Crystal record: Sc3RuCoAl3Ga (Pm)

Sc3RuCoAl3Ga was built from Sc3RuCoGa4 (P-6; itself a constructed crystal) by replacing 75% of the Ga by Al in an ordered pattern, then rearranging the Ga and Al atoms into a pattern of space group Pm.

We optimised the atoms and lattice with plane-wave r2SCAN in VASP, keeping the symmetry. For comparison we relaxed it with PBEsol (VASP) and the machine-learned potential PET-OMat-S.

Computing times, on virtual CPUs of a shared AMD EPYC server
Method | k-points | One run
r2SCAN (VASP) | 5×5×5 | not given
r2SCAN (GPAW) | 5×5×5 | 24 min on 8 CPUs
PBEsol (VASP) | 5×5×5 | not given
SCAN+rVV10 (VASP) | 5×5×5 | not given
PET-OMat-S | n/a | under 1 s on 1 CPU
One run is the wall time to compute the 18-atom cell from scratch, at fixed geometry with those k-points, plus any analysis of its bands, orbitals and charges, which differs between methods.

The properties listed below are for a state with no moment on Co. The density of states is a broadened average over interpolated bands, and can be 20% or more from the value at the Fermi level itself. The k-mesh alone can make changes of about 3% in the density of states, so its trend here is hardly resolved.

The crystal is monoclinic (Pm). Its primitive cell in fractional coordinates:
a, b, c = 6.41, 7.354, 7.374 Å; α, β, γ = 120.29°, 90°, 90°
Sc 0.9999 0.9598 0.7014
Sc 0.5001 0.9598 0.7014
Sc 0.0008 0.2993 0.2543
Sc 0.4992 0.2993 0.2543
Sc 0.0008 0.7404 0.0414
Sc 0.4992 0.7404 0.0414
Co 0.25 0.9992 0.999
Co 0.75 0.9952 0.0005
Ga 0.25 0.6681 0.3343
Ga 0.75 0.3368 0.9464
Al 0.75 0.6676 0.3336
Al 0.25 0.3387 0.9398
Al 0.25 0.0627 0.3983
Al 0.75 0.0628 0.3961
Al 0.25 0.6004 0.66
Al 0.75 0.6011 0.6606
Ru 0.9999 0.3341 0.6687
Ru 0.5001 0.3341 0.6687

Property | r2SCAN | PBEsol | PET-OMat-S
Formation energy (eV/atom) | −0.590 | −0.582 | −0.575
Volume per atom (Å³) | 16.68 | 16.37 | 16.92
Density of states within 0.4 eV of E_F (states/eV per atom) | 0.53 | 0.58 | n/a

It has no band gap in r2SCAN.

At 0 K, PET-OMat-S finds it unstable, with imaginary vibration at the zone centre (down to 30i cm⁻¹). In r2SCAN another ordering, of space group P-6, lies 28 meV/atom lower.